Relaxed point defects in Zn3InGaO6 (R3m)

Each is one defect in a periodic cell, named by the atoms that it adds and removes. Nearby atoms may have rearranged, and its site needn't be the most stable one. Unless it was free, the lattice is the bulk crystal's, which may come from another functional.

Ga in place of one Zn atom (Ga10In9O54Zn26, charge +1), loosely relaxed in r2SCAN:
99
Lattice="-4.932 -8.5425 0 4.932 -8.5425 0 1.644 -4.7458 13.7976" pbc="T T T"
Zn -1.62 -8.538 0.006
Zn 1.627 -8.535 0.009
Zn -3.269 -5.684 0.005
Zn -0.005 -5.698 0.006
Zn 3.269 -5.685 0.009
Zn -1.643 -2.867 0.008
Zn 1.648 -2.869 0.008
Ga 0.004 -17.084 0.06
O 0.001 -15.273 0.577
O -1.639 -12.337 0.614
O 1.64 -12.335 0.614
O 0.003 -9.5 0.615
O -3.362 -9.446 0.578
O 3.368 -9.445 0.579
O -1.648 -6.648 0.615
O 1.642 -6.645 0.614
O 0 -3.795 0.614
O -0.005 -17.086 2.524
O -1.634 -14.243 2.549
O -3.29 -11.373 2.549
Ga -0.006 -15.186 2.616
O 1.621 -14.242 2.551
Ga -1.648 -12.337 2.582
Ga 1.635 -12.335 2.581
O -0.007 -11.389 2.59
O 3.278 -11.372 2.551
Ga -3.291 -9.492 2.618
Ga -0.004 -9.494 2.582
Ga 3.282 -9.491 2.618
O -1.661 -8.554 2.552
O 1.651 -8.553 2.551
Ga -1.651 -6.644 2.575
Ga 1.64 -6.644 2.576
O -0.006 -5.693 2.582
Ga -0.007 -3.792 2.576
O -1.657 -12.346 4.544
O 1.646 -12.341 4.543
O -0.002 -9.482 4.544
O -1.655 -6.646 4.536
O 1.646 -6.647 4.537
O -0.005 -3.787 4.537
O -0.005 -15.203 4.56
O -3.303 -9.487 4.561
O 3.297 -9.484 4.562
Zn -0.004 -5.692 5.149
Zn -0.001 -17.087 5.209
Zn -1.653 -14.239 5.17
Zn 1.643 -14.235 5.163
Zn -3.295 -11.395 5.171
Zn -0.007 -11.389 5.154
Zn 3.286 -11.392 5.17
Zn -1.644 -8.538 5.164
Zn 1.64 -8.538 5.17
O -1.641 -14.237 7.133
O 1.649 -14.238 7.124
O -3.283 -11.394 7.135
O 0 -11.394 7.123
O 3.299 -11.393 7.134
O -1.638 -8.544 7.125
O 1.652 -8.536 7.134
O 0.009 -5.694 7.119
O 0.007 -17.085 7.158
Zn 1.656 -18.038 7.737
Zn 0.007 -15.181 7.737
Zn 3.297 -15.186 7.724
Zn -1.639 -12.341 7.747
Zn 1.649 -12.34 7.728
Zn 4.941 -12.346 7.747
Zn 0.007 -9.494 7.728
Zn 3.291 -9.495 7.741
Zn 1.648 -6.639 7.747
O 1.646 -18.035 9.695
O 0.001 -15.187 9.695
O 3.29 -15.187 9.684
O -1.666 -12.352 9.718
O 4.952 -12.353 9.717
O 1.644 -12.34 9.69
O 0 -9.494 9.69
O 3.288 -9.494 9.699
O 1.644 -6.619 9.718
In 1.643 -19.923 10.774
In 0.002 -17.088 10.763
In 3.292 -17.083 10.759
In -1.632 -14.243 10.775
In 1.649 -14.238 10.76
In 4.922 -14.243 10.771
In 0.002 -11.392 10.766
In 3.289 -11.392 10.768
In 1.645 -8.544 10.767
O 1.649 -16.136 11.848
O 0.001 -13.292 11.861
O 3.297 -13.292 11.864
O -1.645 -10.444 11.86
O 1.646 -10.442 11.858
O 4.939 -10.446 11.864
O 0.005 -7.587 11.862
O 3.291 -7.588 11.863
O 1.647 -4.747 11.987
Zn 1.643 -16.139 13.792

In in place of one O atom (Ga9In10O53Zn27, charge +1), loosely relaxed in r2SCAN:
99
Lattice="-4.932 -8.5425 0 4.932 -8.5425 0 1.644 -4.7458 13.7976" pbc="T T T"
Zn -0.013 -11.382 0.002
Zn 3.282 -11.386 0.012
Zn 1.646 -8.554 0.002
Zn 1.635 -14.215 0.126
Zn -1.616 -8.592 0.149
Zn 4.922 -8.573 0.082
Zn 0.031 -5.672 0.095
Zn 3.246 -5.661 0.082
O -0.039 -15.181 0.612
O 1.624 -12.303 0.634
O -3.294 -9.524 0.65
O 3.269 -9.502 0.621
O 1.655 -6.666 0.649
O -1.635 -6.645 0.599
O 0.018 -3.759 0.623
O -1.654 -12.311 0.665
O 0.05 -9.529 0.675
O 1.642 -14.234 2.531
O -0.009 -5.692 2.541
O -0.018 -17.084 2.559
Ga 0.004 -15.191 2.563
Ga -1.656 -12.327 2.606
Ga 1.645 -12.332 2.579
O 3.274 -11.379 2.569
Ga -3.291 -9.472 2.58
Ga 0.015 -9.48 2.604
Ga 3.281 -9.497 2.583
O -1.633 -8.531 2.556
O 1.658 -8.54 2.626
Ga 1.622 -6.651 2.587
Ga -1.644 -6.634 2.588
Ga -0.026 -3.796 2.563
O -1.652 -14.222 2.663
O -3.294 -11.391 2.697
O -0.022 -11.396 2.699
O 0.06 -15.21 4.521
O 1.685 -12.368 4.536
O -3.279 -9.407 4.523
O 1.583 -6.65 4.544
O -1.646 -6.631 4.544
O -0.082 -3.841 4.512
O 3.303 -9.502 4.57
O 0.001 -9.44 4.563
O -1.653 -12.348 4.677
Zn -1.635 -14.399 5.007
Zn -3.45 -11.305 4.969
Zn 0.109 -11.334 5.044
Zn -0.001 -17.084 5.17
Zn 1.662 -14.234 5.179
Zn 3.283 -11.397 5.202
Zn -1.635 -8.51 5.168
Zn 1.67 -8.535 5.152
Zn -0.025 -5.69 5.197
Zn -1.762 -12.4 6.722
O -3.485 -11.337 6.919
O -1.644 -14.316 7.006
O 0.075 -11.356 7.041
O 0.004 -17.057 7.137
O 1.646 -14.209 7.14
O -1.651 -8.504 7.135
O 1.678 -8.5 7.124
O 3.267 -11.38 7.167
O -0.012 -5.675 7.159
Zn 1.615 -18.02 7.7
Zn 0.003 -15.156 7.721
Zn 3.302 -9.478 7.717
Zn 0.043 -9.39 7.655
Zn 1.64 -6.605 7.73
Zn 3.274 -15.159 7.751
Zn 1.644 -12.328 7.775
Zn 4.909 -12.322 7.768
In -1.523 -11.344 8.932
O 1.665 -18.097 9.731
O 0.028 -15.16 9.674
O 3.314 -15.192 9.704
O 1.606 -12.321 9.748
O 4.991 -12.296 9.743
O -0.046 -9.586 9.689
O 3.278 -9.48 9.682
O 1.661 -6.611 9.69
In -0.011 -17.047 10.74
In 3.282 -11.379 10.745
In 1.653 -8.522 10.745
In 3.295 -17.073 10.806
In 1.682 -14.252 10.771
In -1.594 -14.17 10.795
In 4.949 -14.232 10.772
In 1.523 -19.891 11.099
In 0.1 -11.458 11.205
O 0.024 -7.612 11.849
O 3.29 -7.55 11.83
O 1.646 -16.158 11.858
O 3.318 -13.269 11.854
O 1.718 -10.369 11.932
O 4.826 -10.352 11.932
O 1.633 -4.757 11.923
O 0.121 -13.418 12.017
O -1.663 -10.413 11.957
Zn -1.636 -16.133 13.765

In in place of one O atom (Ga9In10O53Zn27, charge +3), loosely relaxed in r2SCAN:
99
Lattice="-4.932 -8.5425 0 4.932 -8.5425 0 1.644 -4.7458 13.7976" pbc="T T T"
Zn 1.643 -8.564 0.015
Zn -1.636 -2.859 0.015
Zn 1.655 -2.87 0.012
Zn 1.653 -14.215 0.128
Zn -1.649 -8.577 0.085
Zn 0.034 -5.661 0.109
Zn 3.251 -5.673 0.086
Zn 0.007 -0.05 0.09
O -0.026 -15.196 0.591
O 1.627 -12.298 0.627
O -3.278 -9.539 0.647
O 0.002 -9.522 0.622
O 3.277 -9.513 0.611
O -1.622 -6.658 0.588
O 1.653 -6.671 0.64
O -1.638 -12.33 0.662
O 0.016 -3.76 0.657
O 1.646 -14.23 2.523
O -0.002 -17.108 2.562
Ga 0.02 -15.209 2.551
Ga -1.643 -12.354 2.594
Ga 1.645 -12.333 2.589
O 3.283 -11.401 2.618
Ga -3.28 -9.496 2.599
Ga -0.007 -9.491 2.577
Ga 3.284 -9.513 2.578
O 1.641 -8.574 2.599
O -1.645 -8.534 2.586
Ga 1.609 -6.677 2.572
Ga -1.645 -6.637 2.587
O -0.011 -5.687 2.565
Ga -0.009 -3.795 2.61
O -1.648 -14.252 2.661
O -3.27 -11.406 2.715
O -0.02 -11.399 2.697
O 0.086 -15.229 4.513
O 1.567 -6.689 4.53
O 1.661 -12.359 4.58
O -3.277 -9.451 4.582
O -0.015 -9.456 4.574
O 3.297 -9.508 4.566
O -1.651 -6.618 4.556
O -0.017 -3.811 4.596
O -1.638 -12.384 4.684
Zn -1.639 -14.484 4.944
Zn 0.085 -11.327 5.042
Zn -0.012 -17.095 5.144
Zn -3.366 -11.328 5.051
Zn 1.657 -8.568 5.135
Zn -1.638 -8.496 5.146
Zn 1.657 -14.235 5.189
Zn 3.285 -11.398 5.189
Zn -0.015 -5.699 5.183
Zn -1.636 -12.589 6.666
O -1.639 -14.435 6.983
O -0.03 -17.083 7.124
O -1.644 -8.513 7.142
O 1.676 -8.547 7.119
O 1.628 -14.207 7.163
O -3.181 -11.377 7.174
O -0.101 -11.376 7.169
O 3.291 -11.418 7.176
O 0.019 -5.672 7.161
Zn 1.598 -17.903 7.674
Zn 0.014 -15.195 7.728
Zn 3.288 -15.138 7.736
Zn 3.288 -9.516 7.722
Zn 0.046 -9.366 7.668
Zn 1.636 -6.658 7.724
Zn 1.629 -12.325 7.782
Zn 4.95 -12.336 7.779
In -1.644 -11.379 8.908
O 1.743 -18.176 9.671
O -0.019 -15.176 9.689
O 3.289 -15.202 9.695
O -0.092 -9.635 9.672
O 3.288 -9.502 9.685
O 1.668 -6.634 9.691
O 1.576 -12.306 9.757
O 4.999 -12.313 9.757
In -0.004 -17.092 10.737
In 3.291 -17.077 10.805
In -1.641 -14.316 10.84
In 4.929 -14.251 10.765
In 1.649 -14.248 10.753
In 3.29 -11.4 10.753
In 1.655 -8.549 10.751
In 1.534 -19.926 11.127
In 0.116 -11.379 11.132
O 1.623 -16.169 11.822
O 3.287 -13.292 11.847
O 0.024 -7.627 11.835
O -0.041 -13.334 11.883
O -1.643 -10.452 11.934
O 1.733 -10.377 11.93
O 4.853 -10.374 11.922
O 3.298 -7.633 11.863
O 1.692 -4.793 11.888
Zn 1.633 -16.14 13.787

In in place of one O atom (Ga9In10O53Zn27, charge +5), loosely relaxed in r2SCAN:
99
Lattice="-4.932 -8.5425 0 4.932 -8.5425 0 1.644 -4.7458 13.7976" pbc="T T T"
Zn -0.016 -11.403 0.023
Zn 1.644 -8.565 0.011
Zn -1.626 -2.876 0.049
Zn 1.648 -14.256 0.116
Zn -1.647 -8.586 0.089
Zn 0.033 -5.681 0.13
Zn 3.246 -5.675 0.098
Zn 1.652 -2.888 0.075
Zn 0.005 -0.049 0.092
O -0.027 -15.204 0.576
O 1.625 -12.341 0.592
O -3.282 -9.537 0.642
O 0.004 -9.524 0.618
O 3.279 -9.516 0.597
O -1.629 -6.678 0.576
O 1.656 -6.684 0.64
O -1.633 -12.336 0.675
O 0.018 -3.786 0.67
Ga 0.017 -15.203 2.549
O 1.659 -14.254 2.53
O -0.002 -17.105 2.582
Ga -1.638 -12.357 2.599
Ga 1.656 -12.365 2.576
O 3.278 -11.421 2.59
Ga -3.286 -9.498 2.596
Ga 0.001 -9.498 2.575
Ga 3.283 -9.528 2.558
O -1.642 -8.558 2.614
O 1.641 -8.575 2.622
Ga -1.642 -6.661 2.599
Ga 1.621 -6.669 2.573
O -0.021 -5.71 2.575
Ga -0.014 -3.817 2.617
O -1.641 -14.245 2.659
O -3.27 -11.407 2.73
O -0.003 -11.407 2.707
O 0.077 -15.198 4.518
O 3.301 -9.546 4.54
O 1.586 -6.653 4.532
O 1.673 -12.387 4.591
O -3.29 -9.454 4.623
O 0.003 -9.467 4.624
O -1.646 -6.654 4.594
O -0.022 -3.828 4.61
O -1.633 -12.367 4.724
Zn -1.632 -14.455 4.987
Zn 0.1 -11.357 4.983
Zn -3.368 -11.348 4.994
Zn 1.701 -8.539 5.047
Zn -0.05 -17.071 5.061
Zn -1.636 -8.528 5.129
Zn 1.666 -14.257 5.202
Zn 3.283 -11.41 5.187
Zn -0.014 -5.715 5.194
Zn -1.638 -12.537 6.724
O -1.644 -14.353 7.048
O 1.809 -8.429 7.049
O -0.168 -16.967 7.06
O 1.648 -14.241 7.193
O 3.289 -11.417 7.186
O -3.191 -11.33 7.225
O -0.093 -11.338 7.237
O -1.638 -8.678 7.235
O -0.002 -5.691 7.186
Zn 1.396 -17.795 7.486
Zn 0.26 -9.282 7.479
Zn 3.284 -9.528 7.731
Zn 3.295 -15.175 7.771
Zn -0.012 -15.127 7.766
Zn 1.655 -12.355 7.787
Zn 4.932 -12.348 7.783
Zn 1.65 -6.588 7.763
In -1.651 -10.601 8.563
O 1.741 -18.198 9.639
O -0.099 -9.665 9.646
O 3.287 -15.257 9.72
O -0.04 -15.202 9.722
O 3.281 -9.523 9.688
O 1.675 -6.662 9.725
O 1.545 -12.329 9.755
O 5.025 -12.333 9.753
In -0.031 -17.11 10.771
In 1.645 -14.273 10.754
In 4.93 -14.275 10.766
In 3.287 -11.423 10.751
In 1.673 -8.568 10.79
In 3.288 -17.071 10.912
In -1.648 -14.412 10.936
In 1.495 -19.944 11.114
In 0.147 -11.4 11.128
O 1.598 -16.195 11.842
O 3.287 -13.312 11.831
O -1.648 -10.546 11.837
O -0.067 -13.342 11.86
O 1.74 -10.392 11.935
O 4.839 -10.384 11.921
O 0.042 -7.656 11.852
O 3.295 -7.7 11.923
O 1.714 -4.793 11.866

In in place of one O atom (Ga9In10O53Zn27, charge -1), loosely relaxed in r2SCAN:
99
Lattice="-4.932 -8.5425 0 4.932 -8.5425 0 1.644 -4.7458 13.7976" pbc="T T T"
Zn -1.658 -14.21 0.025
Zn -0.011 -11.38 -0.001
Zn 3.275 -11.368 0
Zn 1.64 -8.553 0.004
Zn 4.916 -8.552 0.041
Zn 1.641 -14.18 0.134
Zn -1.611 -8.55 0.14
Zn 0.028 -5.666 0.087
O -0.029 -15.169 0.621
O -3.294 -9.513 0.638
O 3.273 -9.486 0.621
O -1.629 -6.619 0.625
O 1.671 -6.649 0.636
O 0.011 -3.749 0.634
O -1.648 -12.322 0.685
O 1.626 -12.264 0.673
O 0.038 -9.523 0.681
O -0.018 -17.089 2.541
O 1.651 -14.224 2.52
O -1.641 -8.522 2.529
O -0.001 -5.687 2.527
Ga 0.019 -15.197 2.559
Ga -1.649 -12.336 2.62
Ga 1.659 -12.32 2.598
O 3.29 -11.364 2.579
Ga -3.292 -9.463 2.566
Ga 0.007 -9.473 2.602
Ga 3.282 -9.486 2.585
O 1.657 -8.545 2.588
Ga 1.624 -6.658 2.567
Ga -1.639 -6.628 2.603
Ga -0.023 -3.792 2.567
O -1.646 -14.236 2.672
O -3.288 -11.384 2.698
O -0.018 -11.391 2.719
O 0.089 -15.23 4.495
O 1.705 -12.378 4.533
O -3.278 -9.398 4.502
O -0.013 -9.419 4.538
O 1.558 -6.685 4.509
O -1.647 -6.638 4.545
O -0.079 -3.851 4.507
O 3.294 -9.489 4.568
O -1.651 -12.36 4.654
Zn -1.639 -14.443 4.959
Zn -3.441 -11.3 4.966
Zn 0.124 -11.321 5.033
Zn 0.005 -17.091 5.217
Zn 1.658 -14.242 5.207
Zn 3.295 -11.388 5.218
Zn 1.645 -8.551 5.211
Zn -1.649 -8.519 5.209
Zn -0.015 -5.7 5.203
Zn -1.719 -12.428 6.687
O -1.658 -14.455 6.891
O -3.511 -11.3 6.88
O 0.135 -11.302 6.97
O 0.012 -17.075 7.153
O 1.644 -14.222 7.151
O 3.259 -11.386 7.164
O -1.637 -8.532 7.151
O 1.636 -8.54 7.159
O -0.011 -5.692 7.15
Zn 3.298 -9.478 7.728
Zn 1.649 -6.635 7.733
Zn 1.648 -18.092 7.76
Zn -0.023 -15.168 7.75
Zn 3.269 -15.186 7.76
Zn 1.61 -12.326 7.776
Zn 4.919 -12.32 7.753
Zn 0 -9.496 7.753
In -1.603 -12.101 9.029
O 1.622 -17.885 9.699
O 0.052 -15.174 9.695
O 3.316 -15.144 9.709
O 4.894 -12.314 9.705
O -0.005 -9.543 9.738
O 3.265 -9.463 9.691
O 1.642 -6.615 9.692
O 1.586 -12.277 9.751
In -0.011 -17.028 10.746
In 3.281 -11.359 10.75
In 1.642 -8.501 10.747
In 3.293 -17.041 10.773
In 1.663 -14.208 10.77
In 4.947 -14.194 10.777
In 1.607 -19.812 10.921
In -1.584 -14.223 10.88
In 0.053 -11.345 11.136
O 1.65 -16.098 11.884
O 3.296 -13.243 11.87
O 1.726 -10.351 11.941
O 4.886 -10.367 11.894
O 0.02 -7.563 11.859
O 3.285 -7.574 11.874
O 1.618 -4.734 11.915
O 0.119 -13.309 12.022
O -1.606 -10.287 12.014
Zn -1.631 -16.137 13.796

In in place of one O atom (Ga9In10O53Zn27, charge +2, atomic moments summing to 0.7 μB), loosely relaxed in r2SCAN:
99
Lattice="-4.932 -8.5425 0 4.932 -8.5425 0 1.644 -4.7458 13.7976" pbc="T T T"
Zn -0.014 -11.395 -0.001
Zn 1.644 -8.564 0.011
Zn -1.642 -2.858 0.016
Zn 1.648 -14.222 0.124
Zn -1.639 -8.583 0.096
Zn 0.032 -5.666 0.103
Zn 3.248 -5.671 0.085
Zn 0.001 -0.046 0.087
O -0.031 -15.193 0.599
O 1.626 -12.307 0.63
O 0.015 -9.527 0.64
O 3.273 -9.513 0.617
O -1.625 -6.657 0.594
O 1.652 -6.672 0.643
O 0.018 -3.761 0.648
O -1.648 -12.327 0.666
O -3.284 -9.536 0.65
O 1.645 -14.237 2.527
O -0.007 -17.106 2.562
Ga 0.016 -15.21 2.556
Ga -1.646 -12.354 2.602
Ga 1.646 -12.339 2.587
O 3.281 -11.399 2.605
Ga -3.283 -9.496 2.596
Ga -0.003 -9.493 2.585
Ga 3.281 -9.512 2.581
O 1.645 -8.569 2.608
O -1.643 -8.538 2.577
Ga 1.611 -6.676 2.577
Ga -1.644 -6.642 2.588
O -0.01 -5.691 2.558
Ga -0.013 -3.798 2.599
O -1.649 -14.254 2.662
O -3.276 -11.408 2.71
O -0.018 -11.404 2.695
O 0.082 -15.232 4.517
O 1.569 -6.685 4.535
O 1.67 -12.369 4.566
O -3.278 -9.45 4.564
O -0.012 -9.457 4.569
O 3.296 -9.509 4.569
O -1.65 -6.63 4.552
O -0.037 -3.826 4.573
O -1.638 -12.385 4.675
Zn -1.637 -14.472 4.96
Zn -3.386 -11.335 5.04
Zn 0.095 -11.333 5.045
Zn 1.655 -8.566 5.144
Zn -0.007 -17.103 5.154
Zn 1.66 -14.241 5.19
Zn 3.284 -11.401 5.193
Zn -1.64 -8.51 5.156
Zn -0.019 -5.702 5.19
Zn -1.649 -12.553 6.676
O -1.633 -14.416 6.985
O -0.016 -17.091 7.128
O -3.257 -11.391 7.097
O -0.037 -11.382 7.12
O -1.643 -8.514 7.141
O 1.674 -8.543 7.124
O 1.636 -14.214 7.158
O 3.288 -11.413 7.173
O 0.013 -5.681 7.161
Zn 1.609 -17.95 7.683
Zn 0.019 -15.2 7.728
Zn 3.287 -15.152 7.742
Zn 3.293 -9.513 7.727
Zn 0.042 -9.383 7.676
Zn 1.641 -6.65 7.726
Zn 1.64 -12.331 7.779
Zn 4.943 -12.337 7.772
In -1.622 -11.36 8.902
O 1.708 -18.15 9.698
O 0.003 -15.18 9.681
O 3.296 -15.203 9.7
O -0.066 -9.614 9.692
O 3.282 -9.499 9.688
O 1.652 -6.636 9.687
O 1.588 -12.313 9.753
O 4.994 -12.311 9.751
In -0.006 -17.079 10.74
In 3.29 -17.08 10.809
In -1.63 -14.252 10.801
In 1.658 -14.254 10.762
In 4.933 -14.249 10.769
In 3.289 -11.397 10.751
In 1.654 -8.537 10.754
In 1.528 -19.921 11.117
In 0.111 -11.401 11.138
O 1.633 -16.168 11.842
O 0.018 -7.625 11.845
O 3.296 -7.593 11.845
O 0.018 -13.354 11.923
O 3.296 -13.287 11.851
O -1.648 -10.451 11.939
O 1.728 -10.377 11.931
O 4.844 -10.372 11.928
O 1.66 -4.783 11.906
Zn 3.296 -7.606 13.787

In in place of one O atom (Ga9In10O53Zn27, charge +4, atomic moments summing to 0.7 μB), loosely relaxed in r2SCAN:
99
Lattice="-4.932 -8.5425 0 4.932 -8.5425 0 1.644 -4.7458 13.7976" pbc="T T T"
Zn -0.016 -11.398 0.003
Zn 1.644 -8.565 0.015
Zn -1.633 -2.866 0.027
Zn 1.653 -2.882 0.039
Zn 1.649 -14.228 0.123
Zn -1.648 -8.581 0.095
Zn 0.036 -5.664 0.122
Zn 3.248 -5.674 0.091
Zn 0.009 -0.056 0.099
O -0.027 -15.201 0.578
O 1.625 -12.313 0.609
O -3.277 -9.544 0.645
O 0.003 -9.524 0.617
O 3.278 -9.517 0.602
O -1.625 -6.662 0.574
O 1.654 -6.676 0.639
O -1.636 -12.335 0.667
O 0.014 -3.766 0.664
Ga 0.019 -15.209 2.549
O 1.647 -14.236 2.518
O -0.001 -17.108 2.563
Ga -1.641 -12.357 2.598
Ga 1.645 -12.343 2.584
O 3.279 -11.41 2.613
Ga -3.28 -9.498 2.6
Ga -0.004 -9.492 2.576
Ga 3.285 -9.52 2.572
O 1.643 -8.576 2.602
O -1.644 -8.538 2.588
Ga 1.613 -6.677 2.573
Ga -1.646 -6.641 2.589
O -0.014 -5.694 2.565
Ga -0.011 -3.803 2.616
O -1.645 -14.252 2.662
O -3.269 -11.409 2.723
O -0.016 -11.401 2.698
O 0.083 -15.223 4.515
O 1.573 -6.679 4.532
O 1.658 -12.366 4.587
O -3.278 -9.453 4.594
O -0.008 -9.455 4.587
O 3.304 -9.523 4.558
O -1.652 -6.622 4.564
O -0.016 -3.816 4.607
O -1.635 -12.377 4.704
Zn -1.635 -14.476 4.957
Zn -3.362 -11.335 5.031
Zn 0.086 -11.33 5.022
Zn -0.021 -17.091 5.121
Zn 1.678 -8.562 5.103
Zn -1.636 -8.497 5.137
Zn 1.656 -14.241 5.194
Zn 3.283 -11.405 5.187
Zn -0.014 -5.705 5.188
Zn -1.633 -12.575 6.692
O -1.639 -14.408 7.006
O -0.071 -17.049 7.109
O 1.718 -8.506 7.097
O 1.628 -14.208 7.175
O -3.171 -11.352 7.209
O 3.29 -11.419 7.182
O -0.108 -11.345 7.205
O -1.644 -8.532 7.156
O 0.016 -5.672 7.173
Zn 1.547 -17.843 7.608
Zn 0.1 -9.296 7.607
Zn 0.005 -15.172 7.737
Zn 3.287 -15.137 7.741
Zn 3.284 -9.52 7.72
Zn 1.644 -6.63 7.735
Zn 1.633 -12.327 7.781
Zn 4.945 -12.335 7.779
In -1.637 -11.07 8.814
O 1.775 -18.199 9.639
O -0.125 -9.658 9.643
O -0.03 -15.191 9.701
O 3.286 -15.217 9.702
O 3.285 -9.516 9.685
O 1.673 -6.652 9.705
O 1.549 -12.313 9.757
O 5.018 -12.319 9.759
In -0.016 -17.105 10.747
In 1.645 -14.259 10.75
In 3.283 -11.416 10.747
In 3.292 -17.067 10.839
In 4.93 -14.264 10.761
In 1.662 -8.564 10.764
In -1.643 -14.371 10.887
In 1.522 -19.949 11.136
In 0.133 -11.398 11.153
O 1.612 -16.188 11.824
O 3.288 -13.303 11.837
O 0.033 -7.647 11.835
O -0.057 -13.348 11.876
O -1.644 -10.493 11.892
O 1.737 -10.381 11.932
O 4.849 -10.381 11.916
O 3.297 -7.674 11.887
O 1.706 -4.805 11.881

In in place of one O atom (Ga9In10O53Zn27, charge -2, atomic moments summing to 0.7 μB), loosely relaxed in r2SCAN:
99
Lattice="-4.932 -8.5425 0 4.932 -8.5425 0 1.644 -4.7458 13.7976" pbc="T T T"
Zn -1.647 -14.22 0.033
Zn -3.253 -11.394 0.021
Zn 0.001 -11.372 0
Zn 3.294 -11.352 0.013
Zn 1.638 -8.548 0.014
Zn 0.004 -5.667 0.033
Zn 1.661 -14.192 0.089
Zn 4.921 -8.559 0.075
Zn -1.627 -8.528 0.084
O -0.016 -15.164 0.636
O 3.266 -9.481 0.649
O -1.628 -6.618 0.643
O 1.655 -6.627 0.631
O 0.021 -3.76 0.63
O -1.623 -12.333 0.689
O 1.636 -12.27 0.666
O -3.281 -9.513 0.651
O 0.012 -9.51 0.67
O -0.007 -17.091 2.549
O 1.656 -14.221 2.53
O -1.646 -8.514 2.548
O -0.003 -5.682 2.544
Ga 0.032 -15.197 2.562
Ga -1.629 -12.34 2.623
Ga 1.682 -12.324 2.578
O 3.311 -11.36 2.577
Ga -3.282 -9.473 2.584
Ga 0.004 -9.454 2.581
Ga 3.285 -9.479 2.603
O 1.658 -8.535 2.564
Ga 1.619 -6.65 2.56
Ga -1.637 -6.624 2.606
Ga -0.008 -3.793 2.569
O -1.642 -14.243 2.675
O -3.269 -11.395 2.667
O 0.004 -11.378 2.712
O 0.103 -15.233 4.493
O 1.743 -12.377 4.51
O -3.271 -9.42 4.51
O -0.002 -9.382 4.514
O 1.557 -6.685 4.501
O -1.641 -6.629 4.55
O -0.047 -3.839 4.507
O -1.619 -12.357 4.644
O 3.294 -9.478 4.566
Zn -1.642 -14.448 4.949
Zn -3.393 -11.327 5.024
Zn 0.179 -11.279 4.97
Zn 0.018 -17.093 5.227
Zn 1.664 -14.232 5.208
Zn 3.322 -11.381 5.223
Zn -1.647 -8.51 5.211
Zn 1.653 -8.54 5.23
Zn -0.007 -5.695 5.211
Zn -1.506 -12.442 6.698
O -1.618 -14.507 6.866
O -3.485 -11.281 6.92
O 0.214 -11.29 6.89
O 1.664 -14.227 7.146
O -1.63 -8.532 7.148
O 0.013 -5.698 7.15
O 0.018 -17.084 7.157
O 3.296 -11.383 7.156
O 1.643 -8.546 7.163
Zn 1.659 -18.08 7.782
Zn 0.004 -15.178 7.768
Zn 3.303 -15.185 7.774
Zn 1.643 -12.322 7.771
Zn 4.959 -12.324 7.775
Zn -0.006 -9.535 7.767
Zn 3.303 -9.485 7.757
Zn 1.687 -6.628 7.766
In -1.786 -12.222 9.039
O 1.596 -17.88 9.714
O 0.024 -15.178 9.705
O 3.271 -15.142 9.718
O 1.652 -12.307 9.715
O 4.799 -12.331 9.715
O 3.254 -9.456 9.716
O -0.001 -9.399 9.715
O 1.568 -6.663 9.708
In -0.027 -17.023 10.759
In 3.266 -17.038 10.78
In 1.623 -14.197 10.781
In 4.908 -14.197 10.786
In 3.245 -11.357 10.778
In 1.617 -8.499 10.78
In 1.558 -19.838 10.916
In -1.656 -14.226 10.877
In -0.009 -11.337 10.907
O 1.624 -16.088 11.896
O 3.259 -13.251 11.898
O 1.64 -10.383 11.903
O 4.857 -10.363 11.911
O -0.02 -7.556 11.892
O 3.272 -7.579 11.895
O 0.064 -13.281 11.979
O -1.655 -10.294 11.988
O 1.545 -4.75 11.973
